Relaxed structures from a DFT study of an adlayer of Cp on Sc/Si-terminated ScSi(010) (axes c < a < b)

They can include metastable forms and reference structures, such as a clean host or a free molecule. Learned potentials proposed many of the starting structures, and made any amorphous part.

A slab (C5H5Sc44Si44), relaxed in rev-vdW-DF2 with the first 44 atoms held:
98
Lattice="13.552 0 0 -4.034 11.804 0 0 0 27.5" pbc="T T F"
Sc 0.741 0.536 6
Sc 8.998 1.61 6
Sc 3.703 2.683 6
Sc 11.96 3.756 6
Sc 6.666 4.829 6
Sc 1.371 5.902 6
Sc 9.628 6.975 6
Sc 4.334 8.048 6
Sc -0.961 9.121 6
Sc 7.296 10.194 6
Sc 2.001 11.267 6
Si 3.388 0 6.562
Si 11.645 1.073 6.562
Si 6.35 2.146 6.562
Si 1.056 3.219 6.562
Si 9.313 4.292 6.562
Si 4.018 5.365 6.562
Si -1.276 6.439 6.562
Si 6.981 7.512 6.562
Si 1.686 8.585 6.562
Si 9.943 9.658 6.562
Si 4.649 10.731 6.562
Si 10.164 0 8.182
Si 4.869 1.073 8.182
Si -0.425 2.146 8.182
Si 7.832 3.219 8.182
Si 2.537 4.292 8.182
Si 10.794 5.365 8.182
Si 5.5 6.439 8.182
Si 0.205 7.512 8.182
Si 8.462 8.585 8.182
Si 3.167 9.658 8.182
Si -2.127 10.731 8.182
Sc 7.517 0.536 8.744
Sc 2.222 1.61 8.744
Sc 10.479 2.683 8.744
Sc 5.184 3.756 8.744
Sc -0.11 4.829 8.744
Sc 8.147 5.902 8.744
Sc 2.852 6.975 8.744
Sc -2.442 8.048 8.744
Sc 5.815 9.121 8.744
Sc 0.52 10.194 8.744
Sc 8.777 11.267 8.744
Sc 10.165 0.003 10.933
Sc 4.866 1.07 10.941
Sc -0.427 2.146 10.932
Sc 2.538 4.292 10.94
Sc 5.501 6.437 10.935
Sc 0.207 7.514 10.941
Sc 8.461 8.581 10.933
Sc 3.165 9.656 10.94
Sc -2.126 10.731 10.94
Sc 7.837 3.223 10.956
Sc 10.787 5.361 10.956
Si 7.522 0.542 11.489
Si 2.223 1.611 11.497
Si 10.472 2.691 11.525
Si 5.192 3.757 11.491
Si -0.118 4.826 11.488
Si 8.152 5.892 11.527
Si 2.849 6.973 11.496
Si -2.448 8.041 11.49
Si 5.814 9.12 11.495
Si 0.519 10.193 11.497
Si 8.778 11.268 11.496
Si 8.999 1.6 13.138
Si 11.972 3.751 13.131
Si 6.656 4.832 13.144
Si 9.627 6.985 13.137
Si 0.741 0.536 13.162
Si 3.709 2.682 13.167
Si 1.361 5.902 13.167
Si 4.332 8.049 13.162
Si -0.965 9.113 13.167
Si 7.296 10.196 13.16
Si 2.005 11.271 13.166
Sc 11.648 1.074 13.567
Sc 6.36 2.149 13.582
Sc 1.052 3.217 13.563
Sc 4.019 5.367 13.563
Sc -1.293 6.426 13.589
Sc 6.977 7.516 13.564
Sc 1.684 8.584 13.571
Sc 9.94 9.653 13.564
Sc 4.653 10.736 13.564
Sc -0.645 11.802 13.57
Sc 9.314 4.293 13.954
C 10.219 3.439 16.145
C 10.433 4.844 16.138
H 10.998 2.678 16.163
C 8.822 3.213 16.214
H 11.408 5.334 16.182
C 9.166 5.481 16.213
H 8.999 6.554 16.25
H 8.343 2.237 16.265
C 8.173 4.474 16.256
H 7.101 4.639 16.317

A slab (C5H5Sc44Si44), relaxed in rev-vdW-DF2 with the first 44 atoms held:
98
Lattice="13.552 0 0 -4.034 11.804 0 0 0 27.5" pbc="T T F"
Sc 0.741 0.536 6
Sc 8.998 1.61 6
Sc 3.703 2.683 6
Sc 11.96 3.756 6
Sc 6.666 4.829 6
Sc 1.371 5.902 6
Sc 9.628 6.975 6
Sc 4.334 8.048 6
Sc -0.961 9.121 6
Sc 7.296 10.194 6
Sc 2.001 11.267 6
Si 3.388 0 6.562
Si 11.645 1.073 6.562
Si 6.35 2.146 6.562
Si 1.056 3.219 6.562
Si 9.313 4.292 6.562
Si 4.018 5.365 6.562
Si -1.276 6.439 6.562
Si 6.981 7.512 6.562
Si 1.686 8.585 6.562
Si 9.943 9.658 6.562
Si 4.649 10.731 6.562
Si 10.164 0 8.182
Si 4.869 1.073 8.182
Si -0.425 2.146 8.182
Si 7.832 3.219 8.182
Si 2.537 4.292 8.182
Si 10.794 5.365 8.182
Si 5.5 6.439 8.182
Si 0.205 7.512 8.182
Si 8.462 8.585 8.182
Si 3.167 9.658 8.182
Si -2.127 10.731 8.182
Sc 7.517 0.536 8.744
Sc 2.222 1.61 8.744
Sc 10.479 2.683 8.744
Sc 5.184 3.756 8.744
Sc -0.11 4.829 8.744
Sc 8.147 5.902 8.744
Sc 2.852 6.975 8.744
Sc -2.442 8.048 8.744
Sc 5.815 9.121 8.744
Sc 0.52 10.194 8.744
Sc 8.777 11.267 8.744
Sc 4.868 1.074 10.934
Sc 7.832 3.22 10.94
Sc 10.796 5.365 10.934
Sc 5.503 6.442 10.941
Sc 0.204 7.508 10.932
Sc 8.461 8.584 10.94
Sc 3.17 9.66 10.94
Sc -2.127 10.734 10.934
Sc 6.128 11.801 10.941
Sc -0.418 2.15 10.956
Sc 2.532 4.288 10.956
Si 7.519 0.539 11.496
Si 2.216 1.619 11.527
Si 10.487 2.686 11.489
Si 5.178 3.755 11.49
Si -0.104 4.819 11.524
Si 8.145 5.901 11.497
Si 2.847 6.97 11.488
Si -2.442 8.047 11.496
Si 5.816 9.121 11.496
Si 0.521 10.195 11.495
Si 8.783 11.275 11.491
Si 0.742 0.529 13.143
Si 3.715 2.679 13.138
Si 11.951 3.759 13.136
Si 1.37 5.914 13.13
Si 9.006 1.61 13.166
Si 6.658 4.829 13.167
Si 9.629 6.976 13.163
Si 4.33 8.042 13.167
Si -0.961 9.119 13.16
Si 7.3 10.2 13.167
Si 2.004 11.266 13.162
Sc 11.656 1.081 13.584
Sc 6.35 2.145 13.562
Sc 9.317 4.295 13.563
Sc 4.003 5.359 13.586
Sc -1.276 6.437 13.568
Sc 6.98 7.513 13.571
Sc 1.682 8.579 13.564
Sc 9.948 9.662 13.564
Sc 4.651 10.73 13.57
Sc -0.64 11.799 13.564
Sc 1.063 3.223 13.953
C 0.384 4.271 16.133
H 12.405 2.648 16.236
C -0.097 2.937 16.188
C 2.194 2.86 16.233
C 1.803 4.222 16.156
H 2.462 5.09 16.194
H -0.223 5.175 16.151
H 0.984 0.984 16.309
C 1.023 2.068 16.251
H 3.217 2.495 16.279

A slab (C5H5Sc44Si44), relaxed in rev-vdW-DF2 with the first 44 atoms held:
98
Lattice="13.552 0 0 -4.034 11.804 0 0 0 27.5" pbc="T T F"
Sc 0.741 0.536 6
Sc 8.998 1.61 6
Sc 3.703 2.683 6
Sc 11.96 3.756 6
Sc 6.666 4.829 6
Sc 1.371 5.902 6
Sc 9.628 6.975 6
Sc 4.334 8.048 6
Sc -0.961 9.121 6
Sc 7.296 10.194 6
Sc 2.001 11.267 6
Si 3.388 0 6.562
Si 11.645 1.073 6.562
Si 6.35 2.146 6.562
Si 1.056 3.219 6.562
Si 9.313 4.292 6.562
Si 4.018 5.365 6.562
Si -1.276 6.439 6.562
Si 6.981 7.512 6.562
Si 1.686 8.585 6.562
Si 9.943 9.658 6.562
Si 4.649 10.731 6.562
Si 10.164 0 8.182
Si 4.869 1.073 8.182
Si -0.425 2.146 8.182
Si 7.832 3.219 8.182
Si 2.537 4.292 8.182
Si 10.794 5.365 8.182
Si 5.5 6.439 8.182
Si 0.205 7.512 8.182
Si 8.462 8.585 8.182
Si 3.167 9.658 8.182
Si -2.127 10.731 8.182
Sc 7.517 0.536 8.744
Sc 2.222 1.61 8.744
Sc 10.479 2.683 8.744
Sc 5.184 3.756 8.744
Sc -0.11 4.829 8.744
Sc 8.147 5.902 8.744
Sc 2.852 6.975 8.744
Sc -2.442 8.048 8.744
Sc 5.815 9.121 8.744
Sc 0.52 10.194 8.744
Sc 8.777 11.267 8.744
Sc 10.149 0.004 10.944
Sc 4.883 1.069 10.944
Sc -0.428 2.153 10.914
Sc 2.539 4.302 10.942
Sc 5.499 6.439 10.944
Sc 8.457 8.575 10.941
Sc -2.124 10.725 10.914
Sc 7.844 3.217 10.951
Sc 10.798 5.366 10.953
Sc 0.2 7.511 10.953
Sc 3.154 9.661 10.952
Si 2.241 1.621 11.449
Si 8.758 11.256 11.449
Si 7.516 0.537 11.515
Si 10.492 2.675 11.521
Si 5.188 3.753 11.491
Si -0.104 4.817 11.52
Si 8.153 5.906 11.506
Si 2.845 6.971 11.506
Si -2.45 8.061 11.519
Si 5.81 9.124 11.492
Si 0.506 10.204 11.522
Si 0.741 0.536 12.924
Si 3.708 2.682 13.138
Si 7.289 10.198 13.141
Si 9.028 1.604 13.196
Si 11.972 3.744 13.171
Si 6.668 4.831 13.171
Si 1.371 5.867 13.19
Si 9.627 7.01 13.19
Si 4.33 8.047 13.172
Si -0.973 9.131 13.171
Si 1.969 11.273 13.198
Sc 6.358 2.148 13.576
Sc 9.32 4.306 13.577
Sc 4.019 5.359 13.575
Sc -1.277 6.439 13.578
Sc 6.978 7.518 13.574
Sc 1.678 8.57 13.578
Sc 9.943 9.766 13.648
Sc 4.641 10.73 13.578
Sc 3.281 0.031 13.655
Sc 11.753 1.041 13.652
Sc 1.054 3.105 13.655
C 13.118 0.864 15.984
C 1.859 1.047 16.001
C 0.648 1.791 15.985
C 9.63 11.358 15.999
C -2.504 11.468 16.012
H 2.855 1.473 16.137
H 9.048 10.443 16.149
H 12.071 1.12 16.196
H 0.551 2.864 16.194
H -1.806 10.645 16.179

A slab (C5H5Sc44Si44), relaxed in rev-vdW-DF2 with the first 44 atoms held:
98
Lattice="13.552 0 0 -4.034 11.804 0 0 0 27.5" pbc="T T F"
Sc 0.741 0.536 6
Sc 8.998 1.61 6
Sc 3.703 2.683 6
Sc 11.96 3.756 6
Sc 6.666 4.829 6
Sc 1.371 5.902 6
Sc 9.628 6.975 6
Sc 4.334 8.048 6
Sc -0.961 9.121 6
Sc 7.296 10.194 6
Sc 2.001 11.267 6
Si 3.388 0 6.562
Si 11.645 1.073 6.562
Si 6.35 2.146 6.562
Si 1.056 3.219 6.562
Si 9.313 4.292 6.562
Si 4.018 5.365 6.562
Si -1.276 6.439 6.562
Si 6.981 7.512 6.562
Si 1.686 8.585 6.562
Si 9.943 9.658 6.562
Si 4.649 10.731 6.562
Si 10.164 0 8.182
Si 4.869 1.073 8.182
Si -0.425 2.146 8.182
Si 7.832 3.219 8.182
Si 2.537 4.292 8.182
Si 10.794 5.365 8.182
Si 5.5 6.439 8.182
Si 0.205 7.512 8.182
Si 8.462 8.585 8.182
Si 3.167 9.658 8.182
Si -2.127 10.731 8.182
Sc 7.517 0.536 8.744
Sc 2.222 1.61 8.744
Sc 10.479 2.683 8.744
Sc 5.184 3.756 8.744
Sc -0.11 4.829 8.744
Sc 8.147 5.902 8.744
Sc 2.852 6.975 8.744
Sc -2.442 8.048 8.744
Sc 5.815 9.121 8.744
Sc 0.52 10.194 8.744
Sc 8.777 11.267 8.744
Sc 10.161 0.007 10.914
Sc -0.423 2.155 10.942
Sc 2.537 4.293 10.944
Sc 5.495 6.428 10.941
Sc 8.466 8.579 10.914
Sc 3.152 9.661 10.943
Sc -2.115 10.726 10.945
Sc 4.882 1.07 10.951
Sc 7.836 3.22 10.953
Sc 10.79 5.364 10.953
Sc 0.192 7.514 10.952
Si 5.795 9.11 11.449
Si 8.796 11.279 11.45
Si 7.53 0.527 11.521
Si 2.225 1.606 11.491
Si 10.486 2.67 11.521
Si 5.191 3.759 11.506
Si -0.117 4.824 11.507
Si 8.14 5.914 11.519
Si 2.848 6.978 11.493
Si -2.456 8.056 11.523
Si 0.519 10.194 11.515
Si 7.296 10.195 12.924
Si 0.747 0.534 13.137
Si 4.329 8.05 13.143
Si 9.008 1.599 13.171
Si 3.705 2.684 13.171
Si 11.96 3.72 13.192
Si 6.664 4.862 13.188
Si 1.368 5.9 13.172
Si 9.616 6.985 13.171
Si -0.993 9.126 13.197
Si 2.031 11.261 13.196
Sc 3.395 0.002 13.577
Sc 6.358 2.159 13.577
Sc 1.058 3.213 13.573
Sc 9.312 4.293 13.578
Sc 4.017 5.371 13.575
Sc -1.284 6.423 13.578
Sc 6.981 7.622 13.646
Sc 1.678 8.583 13.578
Sc 4.752 10.7 13.647
Sc 11.643 0.96 13.657
Sc 9.833 9.69 13.66
C 7.13 9.03 15.989
C 8.421 9.632 15.989
C 6.162 10.066 15.997
C 8.243 11.043 15.999
C 6.848 11.313 16.005
H 9.038 11.778 16.13
H 10.416 0.483 16.179
H 6.922 7.971 16.191
H 9.358 9.098 16.19
H 5.089 9.914 16.163

A slab (C5H5Sc44Si44), relaxed in rev-vdW-DF2 with the first 44 atoms held:
98
Lattice="13.552 0 0 -4.034 11.804 0 0 0 27.5" pbc="T T F"
Sc 0.741 0.536 6
Sc 8.998 1.61 6
Sc 3.703 2.683 6
Sc 11.96 3.756 6
Sc 6.666 4.829 6
Sc 1.371 5.902 6
Sc 9.628 6.975 6
Sc 4.334 8.048 6
Sc -0.961 9.121 6
Sc 7.296 10.194 6
Sc 2.001 11.267 6
Si 3.388 0 6.562
Si 11.645 1.073 6.562
Si 6.35 2.146 6.562
Si 1.056 3.219 6.562
Si 9.313 4.292 6.562
Si 4.018 5.365 6.562
Si -1.276 6.439 6.562
Si 6.981 7.512 6.562
Si 1.686 8.585 6.562
Si 9.943 9.658 6.562
Si 4.649 10.731 6.562
Si 10.164 0 8.182
Si 4.869 1.073 8.182
Si -0.425 2.146 8.182
Si 7.832 3.219 8.182
Si 2.537 4.292 8.182
Si 10.794 5.365 8.182
Si 5.5 6.439 8.182
Si 0.205 7.512 8.182
Si 8.462 8.585 8.182
Si 3.167 9.658 8.182
Si -2.127 10.731 8.182
Sc 7.517 0.536 8.744
Sc 2.222 1.61 8.744
Sc 10.479 2.683 8.744
Sc 5.184 3.756 8.744
Sc -0.11 4.829 8.744
Sc 8.147 5.902 8.744
Sc 2.852 6.975 8.744
Sc -2.442 8.048 8.744
Sc 5.815 9.121 8.744
Sc 0.52 10.194 8.744
Sc 8.777 11.267 8.744
Sc 4.854 1.076 10.943
Sc -0.412 2.141 10.944
Sc 7.829 3.226 10.914
Sc 10.797 5.375 10.942
Sc 0.205 7.512 10.944
Sc 3.164 9.648 10.941
Sc 6.134 11.798 10.914
Sc 2.55 4.289 10.951
Sc 5.504 6.439 10.952
Sc 8.458 8.583 10.954
Sc -2.14 10.733 10.951
Si 7.497 0.525 11.45
Si 10.498 2.694 11.449
Si 2.221 1.609 11.515
Si 5.198 3.746 11.521
Si -0.106 4.825 11.491
Si 8.154 5.889 11.521
Si 2.859 6.979 11.506
Si -2.449 8.043 11.507
Si 5.808 9.133 11.519
Si 0.516 10.197 11.493
Si 8.764 11.275 11.523
Si 8.998 1.611 12.924
Si 11.967 3.753 13.137
Si 1.997 11.269 13.142
Si 0.709 0.541 13.197
Si 3.733 2.677 13.196
Si 6.676 4.818 13.171
Si 1.374 5.903 13.171
Si 9.629 6.939 13.191
Si 4.332 8.082 13.188
Si -0.964 9.119 13.172
Si 7.284 10.205 13.171
Sc 6.454 2.115 13.648
Sc 1.063 3.221 13.577
Sc 4.026 5.378 13.577
Sc -1.274 6.432 13.573
Sc 6.98 7.512 13.578
Sc 1.685 8.59 13.575
Sc 9.936 9.643 13.578
Sc 4.649 10.842 13.647
Sc -0.654 11.802 13.577
Sc 11.535 1.105 13.659
Sc 9.311 4.18 13.656
C 8.875 0.426 15.987
C 10.143 1.074 15.986
C 7.87 1.428 15.998
C 9.915 2.477 16
C 8.511 2.698 16.008
H 10.685 3.238 16.131
H 11.098 0.574 16.191
H 6.803 1.237 16.159
H 8.013 3.655 16.18
H 4.674 11.164 16.194

A slab (C15H15Sc44Si44), relaxed in rev-vdW-DF2 with the first 44 atoms held:
118
Lattice="13.552 0 0 -4.034 11.804 0 0 0 27.5" pbc="T T F"
Sc 0.741 0.536 6
Sc 8.998 1.61 6
Sc 3.703 2.683 6
Sc 11.96 3.756 6
Sc 6.666 4.829 6
Sc 1.371 5.902 6
Sc 9.628 6.975 6
Sc 4.334 8.048 6
Sc -0.961 9.121 6
Sc 7.296 10.194 6
Sc 2.001 11.267 6
Si 3.388 0 6.562
Si 11.645 1.073 6.562
Si 6.35 2.146 6.562
Si 1.056 3.219 6.562
Si 9.313 4.292 6.562
Si 4.018 5.365 6.562
Si -1.276 6.439 6.562
Si 6.981 7.512 6.562
Si 1.686 8.585 6.562
Si 9.943 9.658 6.562
Si 4.649 10.731 6.562
Si 10.164 0 8.182
Si 4.869 1.073 8.182
Si -0.425 2.146 8.182
Si 7.832 3.219 8.182
Si 2.537 4.292 8.182
Si 10.794 5.365 8.182
Si 5.5 6.439 8.182
Si 0.205 7.512 8.182
Si 8.462 8.585 8.182
Si 3.167 9.658 8.182
Si -2.127 10.731 8.182
Sc 7.517 0.536 8.744
Sc 2.222 1.61 8.744
Sc 10.479 2.683 8.744
Sc 5.184 3.756 8.744
Sc -0.11 4.829 8.744
Sc 8.147 5.902 8.744
Sc 2.852 6.975 8.744
Sc -2.442 8.048 8.744
Sc 5.815 9.121 8.744
Sc 0.52 10.194 8.744
Sc 8.777 11.267 8.744
Sc 10.167 0.006 10.93
Sc -0.424 2.139 10.92
Sc 0.209 7.517 10.921
Sc 8.462 8.581 10.933
Sc 3.165 9.657 10.924
Sc 4.862 1.073 10.954
Sc 7.838 3.232 10.955
Sc 2.55 4.291 10.951
Sc 10.783 5.36 10.951
Sc 5.498 6.432 10.956
Sc -2.119 10.736 10.954
Si 7.516 0.545 11.488
Si 2.239 1.609 11.523
Si 10.471 2.69 11.52
Si 5.184 3.76 11.529
Si -0.107 4.825 11.468
Si 8.143 5.893 11.526
Si 2.857 6.965 11.518
Si -2.446 8.045 11.478
Si 5.814 9.119 11.484
Si 0.517 10.204 11.521
Si 8.786 11.27 11.488
Si 0.734 0.547 13.128
Si 8.995 1.608 13.14
Si 3.711 2.68 13.132
Si 11.992 3.746 13.1
Si 6.668 4.825 13.141
Si 1.344 5.903 13.119
Si 9.62 7 13.134
Si 4.334 8.066 13.117
Si -0.963 9.091 13.116
Si 2.014 11.269 13.141
Si 7.304 10.193 13.162
Sc 11.653 1.079 13.562
Sc 6.357 2.142 13.6
Sc 1.058 3.222 13.574
Sc -1.29 6.424 13.572
Sc 6.962 7.513 13.59
Sc 1.685 8.582 13.555
Sc 9.96 9.671 13.587
Sc 4.652 10.733 13.553
Sc 9.36 4.313 13.959
Sc 3.987 5.389 13.963
Sc -0.651 11.767 13.957
H 10.909 2.455 16.091
C 10.267 3.335 16.096
C 10.712 4.686 16.089
H 11.757 5 16.08
H -2.831 10.732 16.144
C -1.828 11.164 16.112
C 2.5 0.749 16.169
H 1.757 1.544 16.209
C 8.856 3.344 16.232
C 3.4 4.422 16.249
C 4.797 4.667 16.223
C 9.576 5.522 16.229
C 2.733 5.671 16.22
H 1.656 5.818 16.247
C 4.987 6.074 16.16
H 5.942 6.599 16.22
C 3.708 6.691 16.165
H 3.527 7.763 16.164
H -0.496 9.371 16.186
C -0.601 10.453 16.18
C 3.908 0.891 16.252
H 8.226 2.46 16.318
H 2.929 3.448 16.341
H 5.581 3.917 16.299
C 8.432 4.697 16.309
H 9.587 6.608 16.275
H 1.508 11.171 16.324
C 0.447 11.396 16.259
H 4.45 1.828 16.353
H 7.413 5.038 16.446

A slab (C15H15Sc44Si44), relaxed in rev-vdW-DF2 with the first 44 atoms held:
118
Lattice="13.552 0 0 -4.034 11.804 0 0 0 27.5" pbc="T T F"
Sc 0.741 0.536 6
Sc 8.998 1.61 6
Sc 3.703 2.683 6
Sc 11.96 3.756 6
Sc 6.666 4.829 6
Sc 1.371 5.902 6
Sc 9.628 6.975 6
Sc 4.334 8.048 6
Sc -0.961 9.121 6
Sc 7.296 10.194 6
Sc 2.001 11.267 6
Si 3.388 0 6.562
Si 11.645 1.073 6.562
Si 6.35 2.146 6.562
Si 1.056 3.219 6.562
Si 9.313 4.292 6.562
Si 4.018 5.365 6.562
Si -1.276 6.439 6.562
Si 6.981 7.512 6.562
Si 1.686 8.585 6.562
Si 9.943 9.658 6.562
Si 4.649 10.731 6.562
Si 10.164 0 8.182
Si 4.869 1.073 8.182
Si -0.425 2.146 8.182
Si 7.832 3.219 8.182
Si 2.537 4.292 8.182
Si 10.794 5.365 8.182
Si 5.5 6.439 8.182
Si 0.205 7.512 8.182
Si 8.462 8.585 8.182
Si 3.167 9.658 8.182
Si -2.127 10.731 8.182
Sc 7.517 0.536 8.744
Sc 2.222 1.61 8.744
Sc 10.479 2.683 8.744
Sc 5.184 3.756 8.744
Sc -0.11 4.829 8.744
Sc 8.147 5.902 8.744
Sc 2.852 6.975 8.744
Sc -2.442 8.048 8.744
Sc 5.815 9.121 8.744
Sc 0.52 10.194 8.744
Sc 8.777 11.267 8.744
Sc 10.165 0.003 10.931
Sc -0.425 2.14 10.923
Sc 0.21 7.516 10.918
Sc 8.46 8.58 10.932
Sc 3.163 9.657 10.923
Sc 4.858 1.073 10.954
Sc 7.836 3.229 10.954
Sc 2.548 4.292 10.953
Sc 10.781 5.357 10.951
Sc 5.497 6.432 10.954
Sc -2.123 10.736 10.953
Si 7.511 0.543 11.486
Si 2.236 1.61 11.525
Si 10.47 2.688 11.521
Si 5.182 3.759 11.528
Si -0.109 4.828 11.47
Si 8.142 5.89 11.525
Si 2.857 6.967 11.52
Si -2.447 8.042 11.476
Si 5.812 9.117 11.485
Si 0.514 10.204 11.52
Si 8.784 11.268 11.488
Si 0.733 0.548 13.136
Si 8.992 1.603 13.14
Si 3.709 2.679 13.137
Si 11.988 3.748 13.112
Si 6.663 4.824 13.136
Si 1.344 5.908 13.113
Si 9.622 6.992 13.13
Si 4.331 8.066 13.121
Si -0.964 9.089 13.11
Si 2.009 11.27 13.136
Si 7.301 10.19 13.163
Sc 11.652 1.072 13.556
Sc 6.353 2.139 13.602
Sc 1.062 3.234 13.58
Sc -1.29 6.429 13.573
Sc 6.972 7.512 13.585
Sc 1.678 8.587 13.563
Sc 9.956 9.659 13.581
Sc 4.644 10.731 13.552
Sc 9.349 4.291 13.957
Sc 3.998 5.399 13.964
Sc -0.669 11.765 13.961
C 10.272 5.23 16.118
H 10.983 6.059 16.147
H -1.872 9.614 16.123
H 0.805 9.871 16.117
C -1.328 10.559 16.126
C 0.086 10.69 16.112
C 2.146 0.052 16.237
C 4.429 0.267 16.215
H 11.588 3.426 16.186
C 10.586 3.847 16.181
H 2.18 3.979 16.213
C 4.39 4.394 16.229
C 3.002 4.695 16.155
C 8.859 5.363 16.173
C 2.859 6.109 16.155
H 8.32 6.308 16.216
H 1.912 6.643 16.15
C 4.15 6.677 16.219
H 4.378 7.739 16.247
H 1.086 0.288 16.286
H 5.434 0.682 16.297
C 3.206 0.985 16.288
H 9.274 2.046 16.318
C 9.374 3.127 16.255
H 4.825 3.401 16.308
H 7.248 3.82 16.35
C 8.305 4.06 16.25
C 5.096 5.623 16.258
H 3.104 2.057 16.406
H 6.171 5.735 16.354

A slab (C15H15Sc44Si44), relaxed in rev-vdW-DF2 with the first 44 atoms held:
118
Lattice="13.552 0 0 -4.034 11.804 0 0 0 27.5" pbc="T T F"
Sc 0.741 0.536 6
Sc 8.998 1.61 6
Sc 3.703 2.683 6
Sc 11.96 3.756 6
Sc 6.666 4.829 6
Sc 1.371 5.902 6
Sc 9.628 6.975 6
Sc 4.334 8.048 6
Sc -0.961 9.121 6
Sc 7.296 10.194 6
Sc 2.001 11.267 6
Si 3.388 0 6.562
Si 11.645 1.073 6.562
Si 6.35 2.146 6.562
Si 1.056 3.219 6.562
Si 9.313 4.292 6.562
Si 4.018 5.365 6.562
Si -1.276 6.439 6.562
Si 6.981 7.512 6.562
Si 1.686 8.585 6.562
Si 9.943 9.658 6.562
Si 4.649 10.731 6.562
Si 10.164 0 8.182
Si 4.869 1.073 8.182
Si -0.425 2.146 8.182
Si 7.832 3.219 8.182
Si 2.537 4.292 8.182
Si 10.794 5.365 8.182
Si 5.5 6.439 8.182
Si 0.205 7.512 8.182
Si 8.462 8.585 8.182
Si 3.167 9.658 8.182
Si -2.127 10.731 8.182
Sc 7.517 0.536 8.744
Sc 2.222 1.61 8.744
Sc 10.479 2.683 8.744
Sc 5.184 3.756 8.744
Sc -0.11 4.829 8.744
Sc 8.147 5.902 8.744
Sc 2.852 6.975 8.744
Sc -2.442 8.048 8.744
Sc 5.815 9.121 8.744
Sc 0.52 10.194 8.744
Sc 8.777 11.267 8.744
Sc 10.164 0.004 10.932
Sc -0.425 2.14 10.92
Sc 0.209 7.516 10.919
Sc 8.461 8.581 10.931
Sc 3.165 9.658 10.926
Sc 4.86 1.072 10.953
Sc 7.839 3.23 10.954
Sc 2.549 4.292 10.953
Sc 10.783 5.358 10.951
Sc 5.496 6.432 10.956
Sc -2.121 10.736 10.953
Si 7.513 0.545 11.491
Si 2.238 1.61 11.521
Si 10.47 2.688 11.521
Si 5.184 3.759 11.529
Si -0.108 4.827 11.47
Si 8.143 5.892 11.523
Si 2.857 6.966 11.52
Si -2.447 8.044 11.474
Si 5.814 9.117 11.486
Si 0.517 10.205 11.521
Si 8.785 11.268 11.486
Si 0.732 0.548 13.123
Si 8.995 1.609 13.148
Si 3.71 2.674 13.136
Si 11.991 3.747 13.105
Si 6.67 4.825 13.135
Si 1.343 5.905 13.121
Si 9.621 7.001 13.125
Si 4.333 8.064 13.124
Si -0.965 9.087 13.105
Si 2.007 11.27 13.148
Si 7.305 10.189 13.163
Sc 11.656 1.072 13.555
Sc 6.355 2.144 13.598
Sc 1.061 3.227 13.575
Sc -1.298 6.425 13.578
Sc 6.971 7.511 13.587
Sc 1.679 8.583 13.557
Sc 9.966 9.671 13.592
Sc 4.649 10.732 13.554
Sc 9.36 4.308 13.961
Sc 3.997 5.391 13.961
Sc -0.672 11.762 13.963
H 11.556 3.27 16.141
C 10.425 5.196 16.073
H 11.221 5.946 16.093
H -0.112 9.392 16.117
H -2.664 10.243 16.076
C -0.429 10.432 16.132
C -1.776 10.883 16.058
C 2.262 0.494 16.189
H 1.378 1.127 16.22
C 10.601 3.788 16.153
C 3.194 4.518 16.187
C 4.613 4.465 16.197
C 9.034 5.471 16.177
C 5.099 5.798 16.205
C 2.808 5.884 16.205
H 1.786 6.25 16.224
H 8.591 6.464 16.214
C 3.98 6.671 16.216
H 4.025 7.756 16.242
C 3.606 0.913 16.317
C 9.325 3.196 16.278
H 5.219 3.564 16.257
H 2.523 3.661 16.253
C 8.356 4.233 16.294
H 6.145 6.092 16.277
C 0.401 11.565 16.283
H 9.121 2.131 16.361
H 7.287 4.105 16.424
H 1.484 11.553 16.374
H 3.941 1.934 16.46
